Relaxed surfaces of YZnAsO (P4/nmm)

Miller indices refer to the conventional cell with roughly a = 4.0 Å, c = 9.0 Å. A slab's termination, or an adsorbate's site, needn't be the most stable one. Unless it was free, the lattice is the bulk crystal's, which may come from another functional.

A (100) slab (6 As, 6 O, 6 Y and 6 Zn atoms), relaxed in r2SCAN+rVV10:
24
Lattice="3.9263 0 0 0 8.8177 0 0 0 25.1159" pbc="T T F"
As 0.982 1.705 7.527
O 2.945 4.801 7.702
Zn 2.945 0.405 7.816
Y 0.982 5.688 7.951
Y 2.945 3.403 9.476
Zn 0.982 0.245 9.588
As 2.945 7.363 9.565
O 0.982 4.454 9.652
O 2.945 4.417 11.545
Zn 2.945 0.064 11.586
Y 0.982 5.503 11.648
As 0.982 1.644 11.663
Y 2.945 3.314 13.468
As 2.945 7.174 13.453
Zn 0.982 8.754 13.529
O 0.982 4.401 13.571
O 2.945 4.364 15.463
Zn 2.945 8.573 15.528
As 0.982 1.455 15.551
Y 0.982 5.414 15.64
Y 2.945 3.13 17.165
Zn 0.982 8.413 17.3
O 0.982 4.016 17.414
As 2.945 7.113 17.589

A (100) slab (10 As, 10 O, 10 Y and 10 Zn atoms), relaxed in r2SCAN+rVV10 with the first 16 atoms held:
40
Lattice="3.9263 0 0 0 8.8177 0 0 0 32.9685" pbc="T T F"
Zn 0.982 0 13.54
Y 2.945 3.325 13.54
O 0.982 4.409 13.54
As 2.945 7.217 13.54
Zn 2.945 0 15.503
As 0.982 1.601 15.503
O 2.945 4.409 15.503
Y 0.982 5.493 15.503
Zn 0.982 0 17.466
Y 2.945 3.325 17.466
O 0.982 4.409 17.466
As 2.945 7.217 17.466
Zn 2.945 0 19.429
As 0.982 1.601 19.429
O 2.945 4.409 19.429
Y 0.982 5.493 19.429
As 0.982 1.654 7.515
O 2.945 4.75 7.713
Zn 2.945 0.361 7.822
Y 0.982 5.635 7.949
Y 2.945 3.36 9.506
Zn 0.982 0.209 9.586
As 2.945 7.317 9.585
O 0.982 4.413 9.658
Zn 2.945 0.046 11.59
As 0.982 1.636 11.635
O 2.945 4.411 11.564
Y 0.982 5.495 11.621
Y 2.945 3.323 21.348
As 2.945 7.182 21.333
O 0.982 4.407 21.405
Zn 0.982 8.772 21.379
O 2.945 4.405 23.311
As 0.982 1.501 23.384
Zn 2.945 8.609 23.383
Y 0.982 5.458 23.462
Y 2.945 3.183 25.02
Zn 0.982 8.457 25.147
O 0.982 4.068 25.256
As 2.945 7.164 25.453
